Relaxed structures: Fd-3m Ge(100) on I41/amd BaCu2O2(001)

2 cells of Ge(100) on 1 of BaCu2O2(001), with [010] along [100]; the film is strained by +0.6% and +0.6% in the plane and −0.5% along its normal. The learned potential PET-MAD placed the film on the substrate, for up to three pairs of terminations. DFT then relaxed up to 6 Å on each side of the interface, with the rest of the substrate held and the rest of the film rigid, and the same atoms of each slab alone.

The interface (Ba8Cu16Ge32H4O16), relaxed in r2SCAN+rVV10:
76
Lattice="5.6927 0 0 0 5.6927 0 0 0 56" pbc="T T F"
O 5.657 0.018 7.147
Ba 2.846 5.625 7.111
Cu 5.679 1.822 7.176
O 2.84 2.892 7.527
Cu 1.48 2.893 8.72
Cu 4.196 2.895 8.726
O 2.843 0.006 9.829
Ba 5.687 0.007 9.751
O 5.687 2.953 9.788
Cu 2.845 1.444 10.987
Cu 2.845 4.246 10.975
O 2.846 2.846 12.187
Ba 0 2.846 12.291
O 0 0 12.395
Cu 1.423 0 13.544
Cu 4.269 0 13.544
O 2.846 0 14.694
Ba 2.846 2.846 14.798
O 0 2.846 14.901
Cu 0 1.423 16.051
Cu 0 4.269 16.051
O 0 0 17.201
Ba 2.846 0 17.304
O 2.846 2.846 17.408
Cu 1.423 2.846 18.558
Cu 4.269 2.846 18.558
O 0 2.846 19.707
Ba 0 0 19.811
O 2.846 0 19.915
Cu 2.85 1.41 21.096
Cu 2.854 4.278 21.09
O 2.865 2.844 22.247
O 5.532 0.185 22.284
Ba 0.048 2.874 22.35
Cu 4.061 5.68 23.338
Cu 1.282 0.011 23.364
O 2.653 5.532 24.467
Ba 2.996 2.884 24.927
Cu 5.571 4.885 25.227
O 0.399 2.994 25.255
Ge 4.504 0.441 26.88
Ge 0.398 2.392 27.034
Ge 2.554 1.436 28.14
Ge 5.344 4.361 28.377
Ge 1.208 0.014 29.685
Ge 3.875 2.904 29.691
Ge 5.4 1.471 31.042
Ge 2.556 4.319 31.152
Ge 3.979 0.049 32.504
Ge 1.133 2.896 32.504
Ge 2.556 1.472 33.91
Ge 5.402 4.319 33.91
Ge 1.133 0.049 35.318
Ge 3.979 2.896 35.318
Ge 5.402 1.472 36.724
Ge 2.556 4.319 36.724
Ge 3.979 0.049 38.132
Ge 1.133 2.896 38.132
Ge 2.556 1.472 39.538
Ge 5.402 4.319 39.538
Ge 1.133 0.049 40.945
Ge 3.979 2.896 40.945
Ge 5.402 1.472 42.352
Ge 2.556 4.319 42.352
Ge 3.979 0.05 43.76
Ge 1.133 2.897 43.76
Ge 2.555 1.472 45.174
Ge 5.401 4.319 45.174
Ge 1.13 0.052 46.574
Ge 3.976 2.898 46.574
Ge 5.413 1.488 47.943
Ge 2.567 4.334 47.943
H 4.582 0.654 48.903
H 0.577 2.342 48.862
H 1.735 3.5 48.903
H 3.424 5.188 48.862

The strained slab of Fd-3m Ge(100) alone (Ge32H4), relaxed in r2SCAN+rVV10:
36
Lattice="5.6927 0 0 0 5.6927 0 0 0 35.84" pbc="T T F"
Ge 4.401 0.462 6.802
Ge 0.433 2.188 7.606
Ge 2.636 1.398 8.386
Ge 5.337 4.391 8.386
Ge 3.91 2.93 9.849
Ge 1.179 5.66 9.849
Ge 5.404 1.461 11.215
Ge 2.566 4.316 11.328
Ge 3.984 0.041 12.68
Ge 1.138 2.887 12.68
Ge 2.561 1.464 14.087
Ge 5.408 4.31 14.087
Ge 1.138 0.041 15.494
Ge 3.984 2.887 15.494
Ge 5.408 1.464 16.901
Ge 2.561 4.31 16.901
Ge 3.984 0.041 18.308
Ge 1.138 2.887 18.308
Ge 2.561 1.464 19.715
Ge 5.408 4.31 19.715
Ge 1.138 0.041 21.122
Ge 3.984 2.887 21.122
Ge 5.408 1.464 22.529
Ge 2.561 4.31 22.529
Ge 3.985 0.042 23.937
Ge 1.138 2.888 23.937
Ge 2.56 1.464 25.351
Ge 5.407 4.31 25.351
Ge 1.135 0.043 26.751
Ge 3.982 2.89 26.751
Ge 5.419 1.479 28.12
Ge 2.573 4.325 28.12
H 0.583 2.333 29.039
H 3.429 5.18 29.039
H 4.587 0.645 29.08
H 1.741 3.492 29.08
